Relaxed structures from a DFT study of N at the coincidence interface of Mo(110) with N-terminated wurtzite AlN(000-1)

They can include metastable forms and reference structures, such as a clean host or a free molecule. Learned potentials proposed many of the starting structures, and made any amorphous part.

A periodic cell (Al40Mo72N41), relaxed in r2SCAN with the first 32 atoms held:
153
Lattice="-2.7286 7.7175 0 -10.9142 0 0 -1.0442 -0.6612 23.7837" pbc="T T T"
N -10.884 4.419 20.343
N -5.427 4.419 20.343
N -8.123 -0.19 20.369
N -2.667 -0.19 20.369
N -10.875 1.337 20.422
N -5.418 1.337 20.422
N -8.164 2.907 20.392
N -2.707 2.907 20.392
N -13.583 5.993 20.377
N -8.126 5.993 20.377
Al -9.059 1.349 21.027
Al -3.602 1.349 21.027
Al -11.819 2.879 21.017
Al -6.362 2.879 21.017
Al -9.093 4.477 21.002
Al -3.636 4.477 21.002
Al -11.752 5.965 21.004
Al -6.295 5.965 21.004
Al -11.789 -0.212 21.061
Al -6.333 -0.212 21.061
Mo -10.664 1.088 23.52
Mo -5.207 1.088 23.52
Mo -7.94 1.014 23.633
Mo -2.483 1.014 23.633
Mo -8.805 3.602 23.628
Mo -3.348 3.602 23.628
Mo -9.786 6.134 23.608
Mo -4.329 6.134 23.608
Mo -11.526 3.683 23.651
Mo -6.069 3.683 23.651
Mo -12.526 6.201 23.652
Mo -7.07 6.201 23.652
Mo -10.526 0.426 2.012
Mo -7.807 0.42 1.991
Mo -5.069 0.426 2.012
Mo -2.352 0.418 1.99
Mo -11.419 2.976 2
Mo -8.707 2.976 2.006
Mo -5.958 2.979 2
Mo -3.25 2.975 2.011
Mo -12.348 5.554 2.025
Mo -9.606 5.567 2.03
Mo -6.892 5.554 2.024
Mo -4.147 5.569 2.028
Mo -9.609 1.692 4.228
Mo -6.884 1.697 4.238
Mo -4.148 1.687 4.226
Mo -1.425 1.697 4.237
Mo -10.514 4.265 4.242
Mo -7.787 4.264 4.231
Mo -5.059 4.261 4.242
Mo -2.333 4.263 4.235
Mo -11.432 6.845 4.236
Mo -8.703 6.845 4.235
Mo -5.97 6.837 4.239
Mo -3.249 6.842 4.229
Mo -11.441 2.973 6.45
Mo -5.969 2.966 6.44
Mo -12.331 5.547 6.434
Mo -10.523 0.409 6.462
Mo -7.787 0.404 6.454
Mo -5.064 0.39 6.455
Mo -2.332 0.388 6.463
Mo -8.701 2.979 6.47
Mo -3.242 2.958 6.456
Mo -9.608 5.54 6.452
Mo -6.875 5.536 6.455
Mo -4.141 5.533 6.475
Mo -1.448 1.634 8.696
Mo -9.632 1.701 8.672
Mo -6.913 1.681 8.704
Mo -4.181 1.673 8.68
Mo -7.782 4.248 8.666
Mo -5.07 4.248 8.665
Mo -2.286 4.244 8.713
Mo -10.487 4.282 8.676
Mo -8.662 6.824 8.684
Mo -5.938 6.81 8.713
Mo -3.198 6.827 8.677
Mo -11.387 6.863 8.669
Mo -11.542 2.94 10.841
N -2.297 4.21 10.768
Mo -4.055 5.367 10.784
Mo -5.211 0.266 10.893
Mo -10.578 0.408 10.906
Mo -2.243 0.356 10.873
Mo -7.725 0.494 10.869
Mo -3.54 2.657 10.929
Mo -8.876 2.913 10.908
Mo -6.107 3.013 10.921
Mo -9.502 5.428 10.87
Mo -6.701 5.578 10.923
Mo -12.019 5.802 10.924
N -6.383 -0.143 12.847
N -0.912 -0.126 12.842
N -9.05 1.374 12.777
N -3.592 1.356 12.781
N -9.098 4.433 12.875
N -11.805 2.931 13.015
N -6.347 2.923 13.031
N -3.691 4.474 12.994
N -6.413 5.979 13.019
N -11.852 5.988 13.051
Al -8.187 -0.185 13.515
Al -2.72 -0.199 13.516
Al -10.896 1.407 13.503
Al -5.428 1.385 13.498
Al -8.135 2.916 13.547
Al -2.682 2.955 13.54
Al -10.899 4.45 13.529
Al -13.668 6.007 13.51
Al -8.204 5.997 13.503
Al -5.452 4.463 13.565
N -8.152 -0.153 15.399
N -2.7 -0.163 15.396
N -10.866 1.361 15.393
N -5.408 1.359 15.39
N -8.17 2.909 15.419
N -2.706 2.909 15.419
N -10.878 4.457 15.43
N -13.633 6.015 15.411
N -8.187 6.005 15.397
N -5.443 4.457 15.46
Al -6.35 -0.168 16.003
Al -0.891 -0.167 16.006
Al -9.082 1.369 16.023
Al -3.62 1.371 16.019
Al -11.802 2.906 15.996
Al -6.349 2.901 16.005
Al -9.085 4.46 16.017
Al -3.629 4.465 16.004
Al -11.814 6.006 15.981
Al -6.367 6.005 15.992
N -11.808 -0.174 17.89
N -6.348 -0.176 17.887
N -9.088 1.363 17.908
N -3.63 1.364 17.905
N -11.814 2.89 17.892
N -6.36 2.885 17.898
N -9.075 4.454 17.898
N -3.619 4.455 17.894
N -11.807 6 17.876
N -6.356 6.003 17.882
Al -8.15 -0.183 18.487
Al -2.694 -0.181 18.489
Al -10.89 1.354 18.512
Al -5.431 1.352 18.512
Al -8.165 2.909 18.5
Al -2.708 2.912 18.495
Al -10.894 4.445 18.465
Al -5.436 4.444 18.462
Al -13.609 6 18.485
Al -8.153 6.001 18.49

A periodic cell (Al40Mo72N41), relaxed in r2SCAN with the first 32 atoms held:
153
Lattice="-2.7286 7.7175 0 -10.9142 0 0 -1.0442 -0.6612 23.7837" pbc="T T T"
N -10.884 4.419 20.343
N -5.427 4.419 20.343
N -8.123 -0.19 20.369
N -2.667 -0.19 20.369
N -10.875 1.337 20.422
N -5.418 1.337 20.422
N -8.164 2.907 20.392
N -2.707 2.907 20.392
N -13.583 5.993 20.377
N -8.126 5.993 20.377
Al -9.059 1.349 21.027
Al -3.602 1.349 21.027
Al -11.819 2.879 21.017
Al -6.362 2.879 21.017
Al -9.093 4.477 21.002
Al -3.636 4.477 21.002
Al -11.752 5.965 21.004
Al -6.295 5.965 21.004
Al -11.789 -0.212 21.061
Al -6.333 -0.212 21.061
Mo -10.664 1.088 23.52
Mo -5.207 1.088 23.52
Mo -7.94 1.014 23.633
Mo -2.483 1.014 23.633
Mo -8.805 3.602 23.628
Mo -3.348 3.602 23.628
Mo -9.786 6.134 23.608
Mo -4.329 6.134 23.608
Mo -11.526 3.683 23.651
Mo -6.069 3.683 23.651
Mo -12.526 6.201 23.652
Mo -7.07 6.201 23.652
Mo -10.513 0.469 2.013
Mo -7.799 0.463 1.991
Mo -5.057 0.468 2.012
Mo -2.343 0.463 1.989
Mo -11.411 3.023 2.005
Mo -8.698 3.016 2.009
Mo -5.953 3.023 2.003
Mo -3.239 3.018 2.009
Mo -12.341 5.599 2.022
Mo -9.597 5.612 2.035
Mo -6.886 5.597 2.022
Mo -4.139 5.611 2.031
Mo -9.6 1.763 4.226
Mo -6.877 1.765 4.242
Mo -4.144 1.76 4.23
Mo -1.416 1.758 4.236
Mo -10.507 4.333 4.242
Mo -7.785 4.337 4.239
Mo -5.052 4.333 4.235
Mo -2.326 4.335 4.242
Mo -11.423 6.907 4.244
Mo -8.7 6.918 4.229
Mo -5.966 6.907 4.246
Mo -3.238 6.914 4.233
Mo -11.418 3.076 6.434
Mo -5.963 3.082 6.447
Mo -6.861 5.657 6.442
Mo -10.495 0.494 6.467
Mo -7.776 0.516 6.463
Mo -5.045 0.505 6.463
Mo -2.316 0.501 6.456
Mo -8.694 3.086 6.477
Mo -3.233 3.079 6.457
Mo -12.31 5.648 6.459
Mo -4.135 5.645 6.472
Mo -9.595 5.664 6.468
Mo -9.626 1.804 8.676
Mo -6.879 1.816 8.704
Mo -4.165 1.803 8.668
Mo -1.434 1.765 8.669
Mo -10.56 4.391 8.722
Mo -7.76 4.393 8.658
Mo -5.05 4.393 8.679
Mo -2.342 4.358 8.677
Mo -3.199 6.926 8.686
Mo -11.374 7.002 8.715
Mo -8.662 6.956 8.694
Mo -5.918 6.951 8.715
Mo -8.755 3.3 10.712
Mo -3.332 3.186 10.839
N -10.52 4.446 10.783
Mo -12.199 5.724 10.827
Mo -10.427 0.48 10.917
Mo -2.302 0.485 10.861
Mo -7.81 0.642 10.893
Mo -4.873 0.62 10.87
Mo -11.704 2.855 10.935
Mo -6.095 3.078 10.916
Mo -6.719 5.671 10.924
Mo -4.008 5.675 10.949
Mo -9.299 5.986 11.048
N -6.375 -0.273 12.779
N -0.92 -0.262 12.797
N -9.077 1.219 12.845
N -3.609 1.252 12.804
N -3.628 4.359 12.869
N -6.312 2.838 13.025
N -9.039 4.373 12.954
N -11.823 5.864 13.011
N -6.345 5.897 13.033
N -11.776 2.827 13.057
Al -8.192 -0.312 13.517
Al -2.708 -0.276 13.52
Al -10.882 1.278 13.524
Al -5.425 1.285 13.502
Al -8.134 2.807 13.495
Al -2.673 2.821 13.512
Al -10.85 4.365 13.539
Al -5.41 4.369 13.545
Al -13.605 5.896 13.493
Al -8.125 5.892 13.557
N -8.132 -0.245 15.4
N -2.678 -0.229 15.402
N -10.861 1.275 15.404
N -5.408 1.275 15.385
N -8.15 2.824 15.399
N -2.704 2.836 15.399
N -10.863 4.38 15.438
N -5.406 4.385 15.438
N -13.622 5.932 15.39
N -8.151 5.94 15.427
Al -6.339 -0.243 16.019
Al -0.878 -0.246 16.012
Al -9.062 1.294 16.012
Al -3.613 1.301 16.014
Al -11.794 2.833 15.989
Al -6.338 2.833 15.988
Al -9.062 4.379 16.006
Al -3.608 4.389 16.012
Al -11.8 5.927 15.986
Al -6.332 5.937 15.999
N -6.341 -0.217 17.896
N -0.883 -0.22 17.892
N -9.078 1.321 17.901
N -3.624 1.324 17.901
N -11.809 2.847 17.888
N -6.349 2.848 17.888
N -9.065 4.411 17.892
N -3.608 4.413 17.894
N -11.802 5.957 17.876
N -6.34 5.959 17.884
Al -8.145 -0.22 18.488
Al -2.686 -0.217 18.49
Al -10.881 1.316 18.509
Al -5.425 1.318 18.513
Al -8.157 2.871 18.497
Al -2.7 2.872 18.498
Al -10.884 4.405 18.462
Al -5.426 4.405 18.465
Al -13.6 5.961 18.491
Al -8.143 5.96 18.489

A periodic cell (Al40Mo71N41), relaxed in r2SCAN with the first 32 atoms held:
152
Lattice="-2.7286 7.7175 0 -10.9142 0 0 -1.0442 -0.6612 23.7837" pbc="T T T"
N -10.884 4.419 20.343
N -5.427 4.419 20.343
N -8.123 -0.19 20.369
N -2.667 -0.19 20.369
N -10.875 1.337 20.422
N -5.418 1.337 20.422
N -8.164 2.907 20.392
N -2.707 2.907 20.392
N -13.583 5.993 20.377
N -8.126 5.993 20.377
Al -9.059 1.349 21.027
Al -3.602 1.349 21.027
Al -11.819 2.879 21.017
Al -6.362 2.879 21.017
Al -9.093 4.477 21.002
Al -3.636 4.477 21.002
Al -11.752 5.965 21.004
Al -6.295 5.965 21.004
Al -11.789 -0.212 21.061
Al -6.333 -0.212 21.061
Mo -10.664 1.088 23.52
Mo -5.207 1.088 23.52
Mo -7.94 1.014 23.633
Mo -2.483 1.014 23.633
Mo -8.805 3.602 23.628
Mo -3.348 3.602 23.628
Mo -9.786 6.134 23.608
Mo -4.329 6.134 23.608
Mo -11.526 3.683 23.651
Mo -6.069 3.683 23.651
Mo -12.526 6.201 23.652
Mo -7.07 6.201 23.652
Mo -10.514 0.45 2.024
Mo -7.797 0.448 2.002
Mo -2.338 0.447 1.999
Mo -5.055 0.453 2.021
Mo -11.407 3.006 2.014
Mo -8.698 2.998 2.015
Mo -5.947 3.006 2.01
Mo -3.237 3 2.022
Mo -12.337 5.579 2.031
Mo -9.593 5.595 2.042
Mo -6.881 5.58 2.032
Mo -4.133 5.595 2.042
Mo -9.593 1.732 4.247
Mo -8.694 6.888 4.235
Mo -3.23 6.886 4.249
Mo -6.865 1.73 4.253
Mo -4.131 1.73 4.25
Mo -1.407 1.734 4.261
Mo -10.502 4.302 4.262
Mo -7.773 4.307 4.253
Mo -5.04 4.301 4.254
Mo -2.314 4.302 4.258
Mo -11.412 6.878 4.257
Mo -5.958 6.885 4.257
Mo -6.87 5.619 6.441
Mo -10.48 0.449 6.499
Mo -7.755 0.451 6.478
Mo -5.021 0.472 6.512
Mo -2.309 0.467 6.5
Mo -11.413 3.034 6.486
Mo -8.666 3.029 6.49
Mo -5.944 3.021 6.465
Mo -3.21 3.033 6.509
Mo -12.313 5.588 6.489
Mo -9.581 5.606 6.495
Mo -4.118 5.609 6.475
Mo -5.123 4.408 8.569
Mo -9.577 1.739 8.677
Mo -1.371 1.702 8.744
Mo -10.488 4.328 8.695
Mo -7.769 4.302 8.71
Mo -11.347 6.897 8.743
Mo -8.63 6.894 8.695
Mo -5.892 6.915 8.734
Mo -3.166 6.857 8.722
Mo -6.845 1.744 8.778
Mo -2.324 4.27 8.802
Mo -4.099 1.804 8.857
N -4.021 3.557 10.086
Mo -10.476 0.431 10.88
Mo -4.923 0.366 10.946
Mo -2.252 0.415 10.861
Mo -7.71 0.523 10.872
Mo -11.411 2.983 10.889
Mo -5.861 3.031 10.914
Mo -8.823 3.082 10.862
Mo -9.452 5.602 10.92
Mo -6.675 5.618 10.883
Mo -12.097 5.686 10.93
Mo -3.967 5.385 10.969
N -6.396 -0.224 12.791
N -0.935 -0.205 12.789
N -3.651 1.243 12.751
N -9.058 1.317 12.782
N -11.848 2.886 12.929
N -9.102 4.387 12.88
N -3.663 4.473 12.924
N -6.326 2.873 12.987
N -11.851 5.944 13.027
N -6.407 5.921 13.024
Al -2.77 2.869 13.373
Al -2.747 -0.254 13.505
Al -8.19 -0.233 13.505
Al -10.918 1.348 13.466
Al -5.445 1.316 13.496
Al -8.129 2.865 13.52
Al -10.91 4.405 13.506
Al -5.446 4.421 13.542
Al -8.19 5.936 13.501
Al -13.646 5.975 13.523
N -2.727 2.866 15.325
N -8.157 -0.195 15.389
N -2.699 -0.204 15.388
N -10.882 1.327 15.355
N -5.426 1.315 15.379
N -8.167 2.871 15.398
N -10.889 4.412 15.406
N -5.434 4.415 15.434
N -13.634 5.982 15.407
N -8.19 5.967 15.393
Al -6.357 -0.209 16.004
Al -0.899 -0.2 16
Al -9.091 1.335 16.001
Al -3.623 1.34 15.987
Al -11.833 2.869 15.958
Al -6.351 2.865 15.996
Al -9.091 4.419 16
Al -3.622 4.415 15.98
Al -11.814 5.967 15.977
Al -6.364 5.966 15.982
N -6.351 -0.198 17.886
N -0.894 -0.194 17.883
N -9.094 1.343 17.892
N -3.632 1.346 17.885
N -11.824 2.868 17.867
N -6.362 2.866 17.89
N -9.081 4.431 17.886
N -3.618 4.43 17.876
N -11.808 5.977 17.87
N -6.356 5.979 17.873
Al -8.155 -0.2 18.484
Al -2.698 -0.198 18.482
Al -10.895 1.338 18.505
Al -5.432 1.334 18.507
Al -8.169 2.889 18.495
Al -2.711 2.891 18.492
Al -10.898 4.421 18.459
Al -5.435 4.424 18.459
Al -13.61 5.979 18.48
Al -8.155 5.979 18.487

A periodic cell (Al40Mo72N41), relaxed in r2SCAN with the first 32 atoms held:
153
Lattice="-2.7286 7.7175 0 -10.9142 0 0 -1.0442 -0.6612 23.7837" pbc="T T T"
N -10.884 4.419 20.343
N -5.427 4.419 20.343
N -8.123 -0.19 20.369
N -2.667 -0.19 20.369
N -10.875 1.337 20.422
N -5.418 1.337 20.422
N -8.164 2.907 20.392
N -2.707 2.907 20.392
N -13.583 5.993 20.377
N -8.126 5.993 20.377
Al -9.059 1.349 21.027
Al -3.602 1.349 21.027
Al -11.819 2.879 21.017
Al -6.362 2.879 21.017
Al -9.093 4.477 21.002
Al -3.636 4.477 21.002
Al -11.752 5.965 21.004
Al -6.295 5.965 21.004
Al -11.789 -0.212 21.061
Al -6.333 -0.212 21.061
Mo -10.664 1.088 23.52
Mo -5.207 1.088 23.52
Mo -7.94 1.014 23.633
Mo -2.483 1.014 23.633
Mo -8.805 3.602 23.628
Mo -3.348 3.602 23.628
Mo -9.786 6.134 23.608
Mo -4.329 6.134 23.608
Mo -11.526 3.683 23.651
Mo -6.069 3.683 23.651
Mo -12.526 6.201 23.652
Mo -7.07 6.201 23.652
Mo -10.553 0.441 2.005
Mo -7.838 0.435 1.985
Mo -5.096 0.442 2.007
Mo -2.378 0.439 1.984
Mo -11.443 2.995 1.995
Mo -8.736 2.992 2.007
Mo -5.989 2.992 1.995
Mo -3.277 2.992 2.002
Mo -12.375 5.571 2.019
Mo -9.634 5.587 2.026
Mo -6.92 5.572 2.017
Mo -4.176 5.586 2.028
Mo -9.664 1.724 4.225
Mo -6.936 1.725 4.228
Mo -4.203 1.724 4.216
Mo -1.479 1.726 4.225
Mo -10.574 4.303 4.237
Mo -7.842 4.298 4.218
Mo -5.112 4.296 4.233
Mo -2.379 4.294 4.225
Mo -11.488 6.876 4.229
Mo -8.763 6.879 4.227
Mo -6.033 6.877 4.231
Mo -3.299 6.874 4.219
Mo -10.603 0.443 6.447
Mo -2.41 0.45 6.439
Mo -11.501 3.023 6.443
Mo -8.78 3.026 6.416
Mo -6.044 3.01 6.42
Mo -12.414 5.596 6.448
Mo -6.949 5.599 6.426
Mo -4.231 5.579 6.434
Mo -7.877 0.455 6.465
Mo -5.152 0.45 6.457
Mo -3.317 3.015 6.458
Mo -9.693 5.605 6.452
Mo -6.993 1.77 8.648
Mo -7.827 4.342 8.558
Mo -4.292 1.724 8.658
Mo -1.583 1.727 8.679
Mo -9.766 1.801 8.685
Mo -5.118 4.317 8.681
Mo -2.435 4.288 8.65
Mo -10.605 4.374 8.651
Mo -11.515 6.895 8.723
Mo -8.816 6.888 8.748
Mo -6.066 6.888 8.664
Mo -3.341 6.87 8.655
Mo -2.511 0.503 10.795
Mo -8.151 0.739 10.78
N -9.833 1.92 10.753
Mo -11.613 2.999 10.819
Mo -8.756 3.638 10.763
Mo -12.362 5.582 10.803
Mo -10.91 0.191 10.886
Mo -5.326 0.342 10.853
Mo -6.171 2.967 10.918
Mo -3.461 2.99 10.91
Mo -4.193 5.442 10.901
Mo -6.768 5.64 10.854
Mo -9.864 5.897 11.332
N -3.497 1.329 12.801
N -6.233 -0.286 12.916
N -0.809 -0.197 12.924
N -8.998 4.407 12.939
N -3.543 4.383 12.856
N -11.638 5.883 12.925
N -11.672 2.836 13.006
N -6.238 2.856 13.017
N -6.259 5.93 12.991
N -8.919 1.23 13.073
Al -2.616 -0.231 13.527
Al -5.323 1.307 13.5
Al -8.057 2.816 13.515
Al -2.548 2.85 13.518
Al -5.337 4.393 13.537
Al -13.5 5.945 13.456
Al -8.043 -0.26 13.596
Al -10.738 1.316 13.556
Al -10.786 4.336 13.58
Al -8.029 5.912 13.576
N -2.618 -0.213 15.409
N -10.795 1.31 15.443
N -5.331 1.302 15.394
N -8.071 2.867 15.425
N -2.624 2.86 15.403
N -5.332 4.407 15.429
N -13.524 5.945 15.364
N -8.07 5.939 15.446
N -8.049 -0.259 15.469
N -10.798 4.391 15.458
Al -6.252 -0.231 16.03
Al -0.805 -0.229 15.996
Al -8.986 1.313 16.005
Al -3.544 1.323 16.017
Al -11.73 2.844 16.02
Al -6.267 2.855 15.996
Al -8.993 4.396 16.032
Al -3.534 4.411 16
Al -11.729 5.935 16.019
Al -6.262 5.951 16.009
N -11.757 -0.217 17.885
N -6.291 -0.207 17.908
N -9.034 1.332 17.905
N -3.58 1.336 17.904
N -11.773 2.857 17.908
N -6.305 2.86 17.895
N -9.03 4.423 17.912
N -3.569 4.425 17.887
N -11.767 5.961 17.898
N -6.297 5.968 17.891
Al -8.105 -0.21 18.485
Al -2.646 -0.208 18.487
Al -10.841 1.32 18.503
Al -5.385 1.328 18.514
Al -8.12 2.878 18.497
Al -2.666 2.883 18.5
Al -10.851 4.411 18.473
Al -5.388 4.414 18.466
Al -13.568 5.969 18.494
Al -8.104 5.969 18.494

A periodic cell (Al40Mo71N41), relaxed in r2SCAN with the first 32 atoms held:
152
Lattice="-2.7286 7.7175 0 -10.9142 0 0 -1.0442 -0.6612 23.7837" pbc="T T T"
N -10.884 4.419 20.343
N -5.427 4.419 20.343
N -8.123 -0.19 20.369
N -2.667 -0.19 20.369
N -10.875 1.337 20.422
N -5.418 1.337 20.422
N -8.164 2.907 20.392
N -2.707 2.907 20.392
N -13.583 5.993 20.377
N -8.126 5.993 20.377
Al -9.059 1.349 21.027
Al -3.602 1.349 21.027
Al -11.819 2.879 21.017
Al -6.362 2.879 21.017
Al -9.093 4.477 21.002
Al -3.636 4.477 21.002
Al -11.752 5.965 21.004
Al -6.295 5.965 21.004
Al -11.789 -0.212 21.061
Al -6.333 -0.212 21.061
Mo -10.664 1.088 23.52
Mo -5.207 1.088 23.52
Mo -7.94 1.014 23.633
Mo -2.483 1.014 23.633
Mo -8.805 3.602 23.628
Mo -3.348 3.602 23.628
Mo -9.786 6.134 23.608
Mo -4.329 6.134 23.608
Mo -11.526 3.683 23.651
Mo -6.069 3.683 23.651
Mo -12.526 6.201 23.652
Mo -7.07 6.201 23.652
Mo -7.808 0.446 1.999
Mo -2.354 0.446 2.002
Mo -10.529 0.452 2.018
Mo -5.068 0.453 2.027
Mo -11.421 3.007 2.012
Mo -8.708 3.001 2.019
Mo -5.961 3.006 2.013
Mo -3.252 3.001 2.022
Mo -12.354 5.583 2.031
Mo -9.605 5.598 2.038
Mo -6.893 5.583 2.035
Mo -4.151 5.594 2.046
Mo -9.617 1.736 4.236
Mo -10.531 4.31 4.246
Mo -2.341 4.307 4.25
Mo -6.889 1.742 4.256
Mo -4.156 1.731 4.255
Mo -1.438 1.737 4.261
Mo -7.801 4.317 4.256
Mo -5.068 4.31 4.265
Mo -11.437 6.882 4.254
Mo -8.71 6.89 4.253
Mo -5.984 6.885 4.263
Mo -3.26 6.887 4.253
Mo -10.524 0.464 6.489
Mo -7.805 0.46 6.473
Mo -5.069 0.465 6.515
Mo -2.35 0.463 6.51
Mo -11.441 3.04 6.456
Mo -5.973 3.045 6.467
Mo -3.253 3.023 6.507
Mo -8.732 3.065 6.468
Mo -12.343 5.599 6.474
Mo -9.615 5.632 6.51
Mo -6.89 5.617 6.499
Mo -4.157 5.601 6.493
Mo -7.033 1.835 8.602
Mo -1.452 1.73 8.738
Mo -9.677 1.764 8.681
Mo -5.034 4.321 8.709
Mo -2.333 4.301 8.691
Mo -10.517 4.357 8.696
Mo -7.822 4.361 8.718
Mo -3.208 6.868 8.71
Mo -11.392 6.926 8.755
Mo -8.653 6.943 8.827
Mo -5.912 6.882 8.765
Mo -4.238 1.694 8.857
N -5.835 1.001 10.06
Mo -7.648 0.541 10.847
Mo -10.548 0.424 10.896
Mo -2.241 0.499 10.861
Mo -11.518 3.026 10.919
Mo -8.874 3.034 10.889
Mo -3.263 3.019 10.937
Mo -6.065 3.056 10.851
Mo -6.697 5.546 10.919
Mo -4.053 5.533 10.926
Mo -12.186 5.645 10.881
Mo -9.546 5.566 11.027
N -9.009 1.282 12.727
N -3.497 1.352 12.741
N -6.41 -0.315 12.775
N -0.882 -0.211 12.808
N -9.055 4.356 12.881
N -3.597 4.383 12.884
N -6.263 2.821 12.965
N -11.752 2.875 13.039
N -11.812 5.899 13.016
N -6.365 5.934 12.983
Al -5.356 1.229 13.338
Al -8.158 -0.275 13.497
Al -2.69 -0.225 13.482
Al -10.848 1.33 13.488
Al -8.065 2.824 13.498
Al -5.397 4.379 13.5
Al -13.604 5.934 13.494
Al -8.16 5.93 13.504
Al -2.631 2.858 13.564
Al -10.855 4.392 13.554
N -5.378 1.282 15.303
N -8.134 -0.212 15.385
N -2.667 -0.211 15.37
N -10.836 1.308 15.378
N -8.129 2.849 15.378
N -2.678 2.864 15.427
N -10.843 4.409 15.442
N -5.394 4.402 15.402
N -8.147 5.945 15.387
N -13.608 5.957 15.388
Al -6.321 -0.218 15.973
Al -0.867 -0.217 15.992
Al -9.048 1.319 16.008
Al -3.608 1.314 15.991
Al -6.302 2.833 15.951
Al -11.771 2.856 15.998
Al -9.042 4.402 16.006
Al -3.601 4.415 16.007
Al -11.788 5.957 15.984
Al -6.325 5.951 15.968
N -11.791 -0.203 17.878
N -6.331 -0.205 17.868
N -9.069 1.337 17.896
N -3.618 1.332 17.886
N -11.797 2.86 17.891
N -6.336 2.854 17.863
N -9.053 4.422 17.889
N -3.604 4.428 17.89
N -11.794 5.971 17.874
N -6.333 5.969 17.863
Al -8.133 -0.207 18.482
Al -2.681 -0.208 18.482
Al -10.873 1.327 18.51
Al -5.418 1.325 18.504
Al -8.143 2.881 18.493
Al -2.696 2.882 18.491
Al -10.875 4.418 18.463
Al -5.423 4.414 18.458
Al -13.595 5.975 18.487
Al -8.134 5.975 18.481

A periodic cell (Al40Mo72N41), relaxed in r2SCAN with the first 32 atoms held:
153
Lattice="-2.7286 7.7175 0 -10.9142 0 0 -1.0442 -0.6612 23.7837" pbc="T T T"
N -10.884 4.419 20.343
N -5.427 4.419 20.343
N -8.123 -0.19 20.369
N -2.667 -0.19 20.369
N -10.875 1.337 20.422
N -5.418 1.337 20.422
N -8.164 2.907 20.392
N -2.707 2.907 20.392
N -13.583 5.993 20.377
N -8.126 5.993 20.377
Al -9.059 1.349 21.027
Al -3.602 1.349 21.027
Al -11.819 2.879 21.017
Al -6.362 2.879 21.017
Al -9.093 4.477 21.002
Al -3.636 4.477 21.002
Al -11.752 5.965 21.004
Al -6.295 5.965 21.004
Al -11.789 -0.212 21.061
Al -6.333 -0.212 21.061
Mo -10.664 1.088 23.52
Mo -5.207 1.088 23.52
Mo -7.94 1.014 23.633
Mo -2.483 1.014 23.633
Mo -8.805 3.602 23.628
Mo -3.348 3.602 23.628
Mo -9.786 6.134 23.608
Mo -4.329 6.134 23.608
Mo -11.526 3.683 23.651
Mo -6.069 3.683 23.651
Mo -12.526 6.201 23.652
Mo -7.07 6.201 23.652
Mo -10.544 0.433 2.004
Mo -7.826 0.429 1.985
Mo -5.083 0.433 2.007
Mo -2.369 0.424 1.99
Mo -11.438 2.986 1.997
Mo -8.722 2.985 2.005
Mo -5.973 2.988 1.998
Mo -3.268 2.983 2.01
Mo -12.367 5.561 2.018
Mo -9.62 5.576 2.025
Mo -6.906 5.561 2.022
Mo -4.163 5.576 2.032
Mo -9.646 1.71 4.207
Mo -6.913 1.717 4.228
Mo -4.177 1.708 4.223
Mo -1.454 1.709 4.234
Mo -10.551 4.277 4.231
Mo -7.818 4.278 4.226
Mo -5.088 4.281 4.247
Mo -2.365 4.277 4.232
Mo -11.471 6.857 4.222
Mo -8.738 6.863 4.216
Mo -6.002 6.856 4.234
Mo -3.279 6.857 4.232
Mo -5.102 0.44 6.437
Mo -7.869 0.451 6.41
Mo -11.476 2.978 6.433
Mo -9.666 5.547 6.428
Mo -12.38 5.557 6.45
Mo -6.924 5.559 6.446
Mo -10.569 0.422 6.462
Mo -2.379 0.408 6.469
Mo -8.741 2.998 6.457
Mo -6.017 3.003 6.452
Mo -3.277 2.993 6.475
Mo -4.196 5.557 6.471
Mo -8.865 6.938 8.494
Mo -9.677 1.711 8.67
Mo -6.983 1.739 8.696
Mo -4.223 1.706 8.673
Mo -1.505 1.678 8.724
Mo -2.351 4.245 8.669
Mo -10.552 4.264 8.663
Mo -7.804 4.308 8.73
Mo -5.057 4.263 8.708
Mo -5.989 6.837 8.733
Mo -3.253 6.832 8.683
Mo -11.473 6.858 8.681
N -7.726 6.076 9.889
Mo -5.215 0.355 10.723
Mo -10.638 0.348 10.848
Mo -7.773 0.443 10.848
Mo -9.564 5.394 10.809
Mo -2.282 0.426 10.91
Mo -3.443 2.844 10.944
Mo -8.892 2.865 10.929
Mo -11.559 2.98 10.916
Mo -6.098 2.988 10.944
Mo -3.975 5.409 10.876
Mo -12.125 5.568 10.903
Mo -6.393 5.589 11.194
N -6.315 -0.202 12.842
N -8.982 1.346 12.787
N -3.499 1.344 12.834
N -0.86 -0.172 12.859
N -9.04 4.409 12.867
N -3.558 4.399 12.9
N -11.723 2.888 13.03
N -11.795 5.953 13.018
N -6.269 2.875 13.06
N -6.322 5.926 13.171
Al -8.119 -0.219 13.51
Al -5.351 1.322 13.478
Al -10.813 1.353 13.501
Al -8.066 2.885 13.544
Al -10.833 4.429 13.526
Al -13.588 5.972 13.507
Al -8.168 5.96 13.536
Al -2.646 -0.205 13.558
Al -2.591 2.883 13.558
Al -5.331 4.376 13.597
N -8.109 -0.184 15.396
N -2.644 -0.181 15.43
N -10.816 1.333 15.395
N -5.358 1.322 15.388
N -8.118 2.887 15.42
N -2.653 2.888 15.432
N -10.831 4.432 15.429
N -13.59 5.981 15.402
N -8.143 5.972 15.418
N -5.361 4.416 15.473
Al -6.307 -0.195 16.008
Al -0.841 -0.192 16.015
Al -9.033 1.345 16.022
Al -3.578 1.348 16.029
Al -11.75 2.88 16.001
Al -6.297 2.864 16.003
Al -9.042 4.43 16.026
Al -3.566 4.436 16.036
Al -11.769 5.979 15.982
Al -6.312 5.974 15.986
N -11.776 -0.19 17.895
N -6.323 -0.191 17.89
N -9.059 1.348 17.906
N -3.604 1.351 17.912
N -11.785 2.874 17.895
N -6.332 2.869 17.897
N -9.051 4.437 17.904
N -3.587 4.441 17.911
N -11.782 5.985 17.875
N -6.327 5.983 17.879
Al -8.126 -0.196 18.488
Al -2.67 -0.196 18.487
Al -10.863 1.341 18.514
Al -5.408 1.338 18.515
Al -8.14 2.894 18.502
Al -2.68 2.896 18.503
Al -10.87 4.431 18.468
Al -5.412 4.429 18.465
Al -13.581 5.988 18.494
Al -8.127 5.986 18.49
